Relaxed surfaces of La3AsSe3 (R3c)

Miller indices refer to the conventional cell with roughly a = 12.9 Å, c = 7.9 Å. A slab's termination, or an adsorbate's site, needn't be the most stable one. Unless it was free, the lattice is the bulk crystal's, which may come from another functional.

A (11-20) slab (4 As, 12 La and 12 Se atoms), relaxed in r2SCAN+rVV10:
28
Lattice="7.8365 0 0 2.6122 7.422 0 0 0 28.5452" pbc="T T F"
Se 4.28 7.278 7.838
La 4.481 0.134 8.858
Se 8.372 4.831 8.891
La 8.426 1.894 9.618
Se 5.326 3.023 9.84
La 3.323 5.338 10.093
As 6.64 0.018 11.089
As 5.362 7.386 11.144
La 7.218 5.076 11.891
Se 1.77 3.174 12.049
La 4.596 1.829 12.578
Se 4.371 4.964 13.308
La 0.702 0.397 13.428
Se 6.968 2.91 14.268
Se 8.274 6.621 14.277
La 2.008 4.108 15.117
Se 3.065 1.253 15.237
La 5.902 5.54 15.967
Se 3.076 6.885 16.496
La 5.912 1.365 16.654
As 4.056 3.675 17.402
As 7.946 3.729 17.457
La 2.017 1.627 18.452
Se 6.632 6.734 18.706
La 9.732 5.605 18.927
Se 7.066 1.12 19.654
La 5.787 3.845 19.687
Se 2.974 3.567 20.707

A (11-20) slab (4 As, 12 La and 12 Se atoms), relaxed in r2SCAN+rVV10 with the first 11 atoms held:
28
Lattice="7.8365 0 0 2.6122 7.422 0 0 0 27.7675" pbc="T T F"
Se 6.932 1.286 11.648
La 5.877 4.147 11.716
Se 3.013 2.951 12.609
Se 4.32 6.662 12.559
La 4.571 0.436 13.452
Se 8.238 4.997 13.52
La 0.653 1.814 14.248
Se 5.626 3.185 14.837
La 3.265 5.173 15.002
As 2.714 0 15.798
As 6.632 0 15.798
La 5.701 5.353 8.084
Se 3.209 7.019 8.324
La 6.144 1.449 8.837
As 7.948 3.69 9.092
As 4.01 3.449 9.231
Se 6.919 6.894 10.212
La 1.946 1.458 10.296
La 1.959 5.446 10.863
Se 1.649 3.206 16.611
La 7.114 5.206 16.815
La 4.648 1.823 17.573
Se 4.24 4.94 18.032
La 0.686 0.433 18.133
Se 7.023 2.937 19.008
Se 8.46 6.68 19.087
La 1.815 4.055 19.539
Se 2.845 1.412 19.878

A (02-21) slab (12 As, 36 La and 36 Se atoms), relaxed in r2SCAN+rVV10 with the first 32 atoms held:
84
Lattice="9.0764 0 0 0.0549 18.1526 0 0 0 29.2896" pbc="T T F"
Se 6.17 6.141 12.393
Se 2.993 7.463 12.358
Se 6.198 15.218 12.393
Se 3.02 16.539 12.358
La 0.047 6.861 12.866
La 0.074 15.938 12.866
As 8.383 0.696 13.268
Se 0.71 3.875 13.306
As 8.41 9.772 13.268
Se 0.738 12.951 13.306
La 6.841 3.369 13.909
La 6.868 12.446 13.909
La 2.215 1.101 13.989
La 2.242 10.177 13.989
Se 3.887 3.844 14.627
Se 3.915 12.92 14.627
Se 5.199 0.663 14.662
Se 5.227 9.739 14.662
La 4.498 6.788 15.135
La 4.525 15.864 15.135
As 1.589 7.51 15.537
As 1.617 16.586 15.537
Se 7.482 6.116 15.575
Se 7.51 15.192 15.575
La 7.997 9.06 16.178
La 8.024 18.136 16.178
La 1.176 4.602 16.258
La 1.203 13.679 16.258
Se 1.605 1.617 16.931
Se 7.504 2.938 16.896
Se 1.632 10.693 16.931
Se 7.531 12.015 16.896
Se 7.645 3.309 7.915
Se 7.672 12.386 7.915
La 4.981 2.451 8.474
La 5.008 11.527 8.474
As 3.973 5.151 8.807
Se 5.116 8.524 8.762
As 4 14.227 8.807
Se 5.144 17.6 8.762
La 6.845 5.833 9.388
La 6.873 14.909 9.388
La 2.361 7.615 9.459
La 2.389 16.691 9.459
Se 8.501 8.424 10.063
Se 8.528 17.501 10.063
Se 0.697 5.249 10.252
Se 0.724 14.325 10.252
La 8.928 2.346 10.492
La 8.955 11.423 10.492
Se 2.784 1.54 10.85
Se 2.812 10.616 10.85
As 6.102 2.941 11.141
As 6.13 12.017 11.141
La 5.707 0.016 11.641
La 3.42 4.436 11.575
La 5.735 9.092 11.641
La 3.448 13.512 11.575
La 4.576 2.338 17.227
La 4.603 11.414 17.227
As 3.871 5.215 17.8
Se 5.159 8.466 17.821
As 3.898 14.292 17.8
Se 5.187 17.542 17.821
La 2.238 7.824 18.478
La 2.266 16.9 18.478
La 6.746 5.777 18.697
La 6.774 14.853 18.697
Se 8.352 8.482 19.34
Se 8.379 17.558 19.34
La 9 2.28 19.388
Se 0.701 5.142 19.384
La 9.027 11.356 19.388
Se 0.728 14.218 19.384
As 6.207 3.062 20.146
As 6.235 12.138 20.146
Se 2.744 1.33 20.335
Se 2.771 10.406 20.335
La 3.538 4.28 20.502
La 3.565 13.356 20.502
La 5.535 0.269 20.567
La 5.563 9.345 20.567
Se 4.994 6.629 21.245
Se 5.021 15.705 21.245

A (01-12) slab (6 As, 18 La and 18 Se atoms), relaxed in r2SCAN+rVV10 with the first 18 atoms held:
42
Lattice="7.8683 0 0 0 12.8553 0 0 0 26.5839" pbc="T T F"
Se 5.654 8.706 11.372
Se 1.72 10.577 11.372
As 6.967 0 11.516
As 3.033 6.428 11.516
La 0.706 7.978 12.666
La 4.64 11.305 12.666
La 5.94 2.346 13.124
La 2.006 4.082 13.124
Se 2.996 0.961 13.206
Se 6.93 5.467 13.206
La 4.538 7.223 14.015
La 0.604 12.06 14.015
Se 6.718 9.617 14.515
Se 2.784 9.666 14.515
Se 0.419 2.278 15.068
Se 4.354 4.15 15.068
As 5.667 0 15.212
As 1.732 6.428 15.212
As 4.4 6.613 7.952
As 0.466 12.67 7.952
La 6.166 1.308 9.026
La 2.232 5.119 9.026
Se 0.481 7.556 9.294
Se 4.415 11.727 9.294
La 3.292 8.805 9.451
La 7.226 10.478 9.451
La 1.961 0.633 10.275
La 5.895 5.794 10.275
Se 4.095 3.106 10.454
Se 0.16 3.322 10.454
La 3.317 1.674 16.352
La 7.251 4.753 16.352
Se 5.82 7.277 16.923
La 0.613 9.046 16.934
La 4.547 10.237 16.934
Se 1.885 12.006 16.923
La 7.283 0.816 17.652
La 3.349 5.612 17.652
Se 5.373 3.041 18.153
Se 1.439 3.387 18.153
Se 2.789 8.346 18.609
Se 6.723 10.937 18.609

A (10-10) slab (6 As, 18 La and 18 Se atoms), relaxed in r2SCAN+rVV10 with the first 18 atoms held:
42
Lattice="7.8365 0 0 0 12.8553 0 0 0 26.773" pbc="T T F"
Se 1.707 0.961 11.531
Se 5.626 11.894 11.531
Se 6.932 3.189 11.765
Se 3.013 9.666 11.765
La 4.571 1.55 12.902
La 0.653 11.305 12.902
La 5.877 5.632 13.254
La 1.959 7.223 13.254
Se 3.013 4.15 13.43
Se 6.932 8.706 13.43
La 0.653 2.346 14.28
La 4.571 10.51 14.28
As 2.714 0 14.716
As 6.632 0 14.716
Se 0.401 5.467 15.242
Se 4.32 7.388 15.242
Se 5.626 3.239 15.476
Se 1.707 9.617 15.476
Se 7.155 7.452 7.914
Se 0.551 3.064 8.212
Se 4.12 9.796 8.151
La 6.286 4.971 9.148
La 1.878 8.133 9.201
Se 4.442 2.074 9.479
Se 0.473 10.876 9.584
La 7.163 0.92 9.679
La 3.257 12.018 9.674
La 5.911 8.803 10.331
La 2.113 3.954 10.568
As 4.05 6.339 10.687
As 0.214 6.359 11.092
La 3.245 4.959 16.62
La 7.131 7.95 16.574
La 4.425 0.584 16.93
La 0.712 12.04 16.904
Se 5.837 10.587 17.217
Se 1.694 2.302 17.277
La 7.363 4.466 17.959
La 3.384 8.73 17.983
As 1.387 6.662 18.343
As 5.268 6.327 18.358
Se 2.834 11.659 18.769

A (41-50) slab (10 As, 30 La and 30 Se atoms), relaxed in r2SCAN+rVV10 with the first 31 atoms held:
70
Lattice="7.8365 0 0 2.6122 19.6368 0 0 0 29.2021" pbc="T T F"
Se 3.013 12.481 12.028
Se 1.707 2.695 12.065
La 4.571 1.206 12.173
As 1.407 7.013 12.544
As 5.326 7.013 12.544
La 3.265 19.281 12.474
La 7.183 4.627 12.56
Se 8.238 10.337 12.679
La 9.795 15.206 12.9
Se 8.238 17.858 12.926
La 5.877 12.161 13.486
Se 4.32 3.976 13.903
Se 6.932 1.744 14.094
La 5.877 16.247 14.103
Se 4.32 9.708 14.495
Se 5.626 19.494 14.457
La 7.183 8.219 14.603
La 3.265 6.657 14.903
La 1.959 11.641 14.989
As 4.02 14.026 14.974
As 7.938 14.026 14.974
Se 3.013 17.35 15.108
La 1.959 2.582 15.329
Se 8.238 5.235 15.356
La 8.489 19.175 15.915
Se 6.932 10.99 16.332
La 5.877 3.624 16.532
Se 1.707 8.757 16.523
Se 5.626 6.87 16.886
Se 6.932 16.721 16.924
La 9.795 15.233 17.032
Se 5.643 15.803 8.007
La 3.427 17.601 8.87
Se 1.774 9.693 9.193
La 0.438 2.214 9.481
Se 0.724 5.261 9.536
Se 9.654 15.005 9.453
As 2.631 0 9.944
La 4.585 13.868 9.874
As 9.236 19.454 9.955
La 7.175 17.243 10.138
Se 5.734 10.93 10.213
La 8.471 12.156 10.22
Se 5.552 3.366 10.34
La 7.506 8.067 10.492
La 3.264 5.108 11.171
Se 4.313 16.558 11.534
Se 6.93 14.373 11.648
La 3.358 9.363 11.709
As 3.987 1.409 17.326
La 5.833 13.688 17.321
As 7.897 1.389 17.387
Se 3.032 4.783 17.546
La 4.471 18.615 17.607
La 4.533 9.509 17.813
Se 3.119 12.179 17.786
La 8.448 6.678 18.382
Se 9.395 18.067 18.833
Se 4.331 15.755 18.94
La 8.617 10.528 19.011
Se 8.016 13.871 19.319
La 2.027 2.644 19.371
Se 7.145 4.144 19.389
La 5.709 1.243 19.682
As 6.621 8.605 19.744
La 4.687 6.147 19.848
As 2.695 8.267 19.812
La 6.994 16.614 19.852
Se 5.758 19.292 20.293
Se 4.117 3.418 21.13

A (21-31) slab (6 As, 18 La and 18 Se atoms), relaxed in r2SCAN+rVV10 with the first 18 atoms held:
42
Lattice="7.8683 0 0 0.0317 12.8164 0 0 0 26.5867" pbc="T T F"
Se 0.419 6.43 11.338
Se 4.329 12.813 11.352
As 6.967 2.214 11.527
Se 2.996 4.158 11.543
Se 1.483 9.606 12.126
Se 5.417 9.631 12.083
La 7.272 12.048 12.509
La 3.339 7.185 12.617
Se 1.72 0.947 13.426
La 4.64 2.432 13.445
As 5.667 5.412 13.381
La 0.604 3.977 13.469
La 7.172 7.973 13.946
La 3.338 11.177 14.011
Se 5.654 0.009 15.045
Se 1.695 6.392 15.059
As 4.366 8.61 15.235
Se 0.395 10.553 15.251
As 1.274 8.221 7.94
Se 5.166 11.007 7.868
Se 4.023 3.064 8.433
Se 0.065 3.364 8.399
La 2.012 5.627 8.825
La 5.96 0.809 8.876
La 6.95 9.182 9.418
La 2.938 10.082 9.452
Se 4.416 7.244 9.744
As 0.492 11.956 9.703
La 1.874 1.686 10.155
La 5.902 4.68 10.203
La 4.736 5.758 16.205
La 0.779 0.587 16.301
Se 2.845 3.115 16.29
Se 6.808 3.257 16.329
La 2.071 8.881 17.091
La 5.89 10.32 17.111
As 3.149 11.697 17.363
La 0.953 5.111 17.549
Se 7.097 7.5 17.451
La 4.814 1.234 17.564
Se 3.136 6.58 18.66
Se 7.065 12.581 18.663

A (13-41) slab (16 As, 48 La and 48 Se atoms), relaxed in r2SCAN+rVV10 with the first 50 atoms held:
112
Lattice="15.0224 0 0 -5.4174 17.3255 0 0 0 27.1312" pbc="T T F"
La 4.457 3.856 11.519
La 0.37 4.941 11.504
La 1.748 12.519 11.519
La -2.339 13.604 11.504
Se 8.818 8.252 11.586
Se 6.109 16.914 11.586
Se 6.089 1.24 11.723
Se 12.225 5.528 11.734
Se 3.38 9.903 11.723
Se 9.516 14.191 11.734
La 5.783 7.752 11.893
La 3.075 16.415 11.893
Se 9.371 2.244 11.971
Se 1.86 2.281 12.005
Se -0.849 10.944 12.005
Se 6.663 10.907 11.971
As 3.057 6.466 12.129
La 11.985 8.54 12.147
As 0.348 15.129 12.129
La 9.277 17.202 12.147
La 9.19 5.274 12.262
La 6.481 13.936 12.262
Se 13.6 2.629 12.978
Se 10.891 11.292 12.978
La 1.05 8.635 13.227
La -1.658 17.298 13.227
As 6.464 5.168 13.566
As 3.755 13.831 13.566
La 11.27 1.261 14.391
La 7.183 2.346 14.377
La 8.561 9.924 14.391
La 4.474 11.009 14.377
Se 0.609 5.656 14.459
Se -2.1 14.319 14.459
Se 4.015 2.932 14.607
Se 10.194 7.307 14.596
Se 1.307 11.595 14.607
Se 7.485 15.97 14.596
La 12.597 5.156 14.765
Se -1.547 8.311 14.844
La 9.888 13.819 14.765
Se -4.255 16.974 14.844
Se 5.965 8.348 14.877
Se 3.256 17.011 14.877
As 9.87 3.87 15.002
La 3.776 5.944 15.019
As 7.162 12.533 15.002
La 1.067 14.607 15.019
La 0.981 2.678 15.135
La -1.728 11.341 15.135
As 9.972 1.209 7.947
Se 4.732 1.945 8.603
Se 2.071 10.621 8.606
La 8.556 7.309 8.847
Se 5.742 8.477 8.835
La 5.864 16 8.813
Se 2.882 16.921 8.817
Se -0.822 3.822 8.903
La 12.657 6.334 8.913
Se -3.505 12.466 8.911
Se 7.414 13.19 8.897
La 9.936 14.95 8.892
Se 10.082 4.758 8.994
As 13.962 0.181 9.102
La 1.702 1.904 9.087
As 11.173 8.892 9.08
La -1 10.569 9.091
Se 2.522 4.791 9.24
Se -0.178 13.433 9.231
La 7.723 2.566 9.375
La 4.943 11.235 9.418
La 2.575 7.771 9.506
La -0.185 16.443 9.515
La 11.939 2.415 10.203
Se 6.778 5.305 10.159
Se 4.096 13.949 10.174
La 9.343 11.141 10.359
As -3.009 16.447 10.445
As -0.279 7.814 10.473
Se 5.38 0.053 15.708
Se 2.657 8.737 16.038
La 7.85 5.967 16.259
La 5.099 14.753 16.284
As 13.253 2.541 16.447
As 10.606 11.163 16.483
La 0.219 7.363 17.043
La 11.18 8.23 17.322
La -2.267 16.223 17.339
La 8.475 16.935 17.295
Se 7.411 2.975 17.369
Se -0.714 13.448 17.388
Se 10.743 0.397 17.536
Se 1.956 4.883 17.498
Se 8.11 9.084 17.54
La 1.584 11.503 17.54
Se 4.696 11.559 17.497
La 4.332 2.676 17.747
La 10.572 3.405 17.748
Se 5.226 5.827 17.733
La 5.24 8.691 17.683
Se 2.508 14.408 17.685
La 7.515 0.04 17.848
Se 12.936 5.732 17.839
La 7.922 12.172 17.753
Se 10.323 14.413 17.85
As 1.44 1.288 17.994
As -1.038 9.88 18.115
Se 9.587 6.036 18.612
Se 6.887 14.706 18.612
La -0.193 3.489 18.675
La -2.827 12.159 18.669
As 4.977 0.253 19.199

A (10-14) slab (12 As, 36 La and 36 Se atoms), relaxed in r2SCAN+rVV10 with the first 32 atoms held:
84
Lattice="12.8553 0 0 0 15.0721 0 0 0 28.7074" pbc="T T F"
Se 8.706 6.791 12.197
Se 4.15 14.327 12.197
Se 3.189 5.152 12.486
Se 9.666 12.688 12.486
La 0.796 3.007 13.119
La 12.06 10.543 13.119
Se 7.388 1.267 13.169
Se 5.467 8.803 13.169
La 10.51 0.363 13.584
As 6.428 4.578 13.608
La 2.346 7.899 13.584
As 6.428 12.114 13.608
La 11.305 6.542 13.823
La 1.55 14.078 13.823
Se 10.577 3.363 14.127
Se 2.278 10.899 14.127
Se 3.239 1.724 14.415
Se 9.617 9.26 14.415
La 7.223 7.115 15.048
La 5.632 14.651 15.048
Se 0.961 5.374 15.099
Se 11.894 12.91 15.099
As 0 1.149 15.538
La 4.082 4.471 15.513
As 0 8.685 15.538
La 8.773 12.007 15.513
La 7.978 3.114 15.752
La 4.878 10.65 15.752
Se 4.15 7.47 16.056
Se 8.706 15.007 16.056
Se 9.666 5.831 16.345
Se 3.189 13.368 16.345
As 12.851 7.13 7.996
As 0.004 14.666 7.996
La 12.035 1.972 9.332
La 0.82 9.508 9.332
La 10.679 7.219 9.812
La 2.177 14.755 9.812
As 6.383 3.981 9.884
As 6.472 11.517 9.884
La 1.521 5.748 10.009
La 11.334 13.284 10.009
Se 2.137 2.681 10.059
Se 10.718 10.217 10.059
Se 9.536 0.763 10.355
Se 3.32 8.299 10.355
Se 11.69 4.564 10.972
Se 1.165 12.1 10.972
La 5.703 6.401 11.281
La 7.153 13.937 11.281
As 12.851 0.395 11.743
La 8.637 3.623 11.66
As 0.004 7.932 11.743
La 4.218 11.159 11.66
La 4.795 2.589 11.888
La 8.06 10.125 11.888
Se 5.465 1.995 16.918
La 12.034 3.8 16.915
Se 7.39 9.531 16.918
La 0.822 11.336 16.915
La 2.454 0.946 17.45
La 10.401 8.482 17.45
As 6.433 5.325 17.524
As 6.423 12.861 17.524
Se 2.127 3.842 17.94
La 1.695 7.013 17.853
Se 10.728 11.378 17.94
La 11.16 14.549 17.853
Se 9.821 2.422 18.236
Se 3.034 9.958 18.236
Se 11.926 6.211 18.892
Se 0.929 13.747 18.892
La 7.26 0.61 19.038
La 5.595 8.146 19.038
La 8.837 5.162 19.31
La 4.018 12.698 19.31
La 4.749 3.803 19.52
La 8.107 11.339 19.52
Se 4.299 0.558 19.886
Se 8.556 8.094 19.886
Se 3.552 6.445 20.122
Se 9.303 13.981 20.122
Se 7.249 3.169 20.749
Se 5.607 10.705 20.749

A (12-32) slab (8 As, 24 La and 24 Se atoms), relaxed in r2SCAN+rVV10 with the first 22 atoms held:
56
Lattice="9.0764 0 0 -4.5107 14.364 0 0 0 26.3783" pbc="T T F"
La 1.107 10.822 11.042
Se 0.651 1.897 11.219
Se -1.605 9.034 11.242
Se 1.622 13.806 11.401
La 2.323 4.701 11.48
La 4.519 8.202 11.462
Se -0.661 4.904 12.258
La 3.363 0.662 12.527
Se 3.856 10.896 12.823
La 0.068 7.555 13.638
La -2.275 11.185 13.555
Se 6.111 2.039 13.658
As 2.976 6.742 13.792
As -3.817 13.924 13.792
La 5.645 5.069 13.91
Se 2.934 3.282 14.109
Se 0.678 10.508 14.087
La -0.02 2.449 14.33
Se 6.16 8.053 14.268
La 2.351 13.313 14.348
Se -0.634 13.515 15.125
La 3.39 9.273 15.395
Se -2.733 13.604 7.828
La 2.422 8.473 8.035
As 0.47 10.599 8.017
As 7.47 3.94 8.134
Se 5.446 7.73 8.135
La 4.754 4.808 8.166
La 0.823 2.148 8.265
Se 1.756 5.301 8.283
Se 7.487 0.439 8.46
La -2.359 10.599 8.686
La 0.125 13.733 8.7
Se 3.795 10.629 9.442
Se 3.813 2.206 9.602
La -1.068 6.414 9.653
La 6.733 2.504 10.662
La 4.576 13.313 10.676
Se 1.602 7.745 10.761
As -1.548 12.509 10.941
As 5.229 5.336 10.971
Se -0.671 5.178 15.676
La 2.347 5.633 16.527
La 4.385 1.64 16.581
Se -2.793 10.66 16.559
As 7.401 0.98 16.661
As 0.617 8.252 16.716
Se 2.938 11.889 16.877
La -3.52 13.632 16.863
La -2.254 7.546 17.044
Se 5.27 4.502 17.096
La 0.059 11.295 17.072
Se 1.559 2.612 17.304
Se 4.033 7.732 17.807
La 7.899 3.347 17.924
Se -1.003 13.798 18.479
